Relaxed surfaces of Ag2HgGeTeSe3 (Cm)

Miller indices refer to the conventional cell with roughly a = 8.8 Å, b = 8.7 Å, c = 7.5 Å, beta = 125.3°. A slab's termination, or an adsorbate's site, needn't be the most stable one. Unless it was free, the lattice is the bulk crystal's, which may come from another functional.

A (001) slab (6 Ag, 3 Ge, 3 Hg, 9 Se and 3 Te atoms), relaxed in r2SCAN+rVV10 with the first 14 atoms held:
24
Lattice="5.9854 0 0 -0.1641 5.9832 0 0 0 32.5735" pbc="T T F"
Se 2.831 3.069 11.451
Te 0.014 5.81 11.815
Ag 1.375 1.901 13.258
Ag 3.959 4.557 13.258
Se 2.925 0.324 14.736
Se 5.578 3.05 14.736
Ge 4.405 1.538 16.175
Hg 1.411 4.451 16.192
Se 5.802 0.179 17.509
Te 2.984 2.92 17.873
Ag 0.944 1.667 19.316
Ag 4.181 4.994 19.316
Se 2.563 0.16 20.794
Se 5.731 3.417 20.794
Ag 1.476 1.503 8.402
Se 5.885 3.372 8.627
Se 2.903 5.632 8.599
Hg 4.629 1.402 10.063
Ge 1.454 4.46 10.106
Ge 1.214 4.649 22.22
Hg 4.302 1.647 22.351
Se 2.833 3.646 23.643
Te 5.562 5.776 23.952
Ag 1.371 1.767 24.124

A (001) slab (6 Ag, 3 Ge, 3 Hg, 9 Se and 3 Te atoms), relaxed in r2SCAN+rVV10 with the first 12 atoms held:
24
Lattice="5.9854 0 0 -0.1641 5.9832 0 0 0 31.1306" pbc="T T F"
Se 2.831 3.069 11.451
Te 0.014 5.81 11.815
Ag 1.375 1.901 13.258
Ag 3.959 4.557 13.258
Se 2.925 0.324 14.736
Se 5.578 3.05 14.736
Ge 4.405 1.538 16.175
Hg 1.411 4.451 16.192
Se 5.802 0.179 17.509
Te 2.984 2.92 17.873
Ag 0.944 1.667 19.316
Ag 4.181 4.994 19.316
Ag 0.908 1.041 7.551
Ag 4.806 5.047 7.551
Se -0.01 3.101 8.579
Se 2.721 5.909 8.579
Ge 1.441 4.421 10.07
Hg 4.556 1.391 10.229
Se 2.571 0.179 20.748
Se 5.713 3.408 20.748
Ge 1.191 4.665 22.175
Hg 4.198 1.739 22.439
Se 2.502 3.389 23.638
Te 5.907 0.076 23.828

A (11-1) slab (12 Ag, 6 Ge, 6 Hg, 18 Se and 6 Te atoms), relaxed in r2SCAN+rVV10 with the first 22 atoms held:
48
Lattice="7.358 0 0 -2.7926 11.0661 0 0 0 30.3861" pbc="T T F"
Se 3.417 1.831 11.604
Se -1.659 7.364 11.604
Hg 2.284 4.2 12.529
Hg 4.567 9.734 12.529
Se -0.197 3.257 13.114
Se 2.086 8.79 13.114
Ag 3.858 0.073 13.465
Ag -1.217 5.606 13.465
Te 3.624 5.349 14.656
Te -1.451 10.882 14.656
Ge -0.096 1.947 15.116
Ge 2.187 7.48 15.116
Se 5.004 1.278 15.542
Se -0.072 6.811 15.542
Ag 3.507 3.19 16.429
Ag -1.568 8.724 16.429
Se 0.964 3.02 16.932
Se 3.247 8.553 16.932
Hg -0.169 5.39 17.857
Hg 2.114 10.923 17.857
Se 4.709 4.446 18.443
Se -0.367 9.979 18.443
Se 2.047 2.296 7.804
Se 4.212 7.47 7.788
Hg -0.954 8.585 8.188
Te 5.625 4.171 8.747
Te 1.033 10.125 8.942
Ag 3.766 9.632 9.009
Ag 0.907 4.182 9.108
Ge 2.237 1.076 9.692
Ge 4.504 6.162 9.861
Se 0.041 0.388 10.476
Se 2.202 5.916 10.471
Ag 0.733 8.13 10.832
Ag 5.857 2.546 10.877
Ag 1.79 1.423 18.815
Ag 3.735 6.826 18.857
Te 6.405 1.046 19.844
Te 1.119 6.582 19.977
Ge 4.759 3.008 20.373
Ge -0.258 8.797 20.524
Se 4.691 8.413 20.841
Se 2.677 2.288 21.113
Ag 0.923 4.127 21.168
Ag 2.594 10.24 21.418
Hg 5.187 6.168 21.726
Se 5.888 3.885 22.331
Se 0.494 9.53 22.544
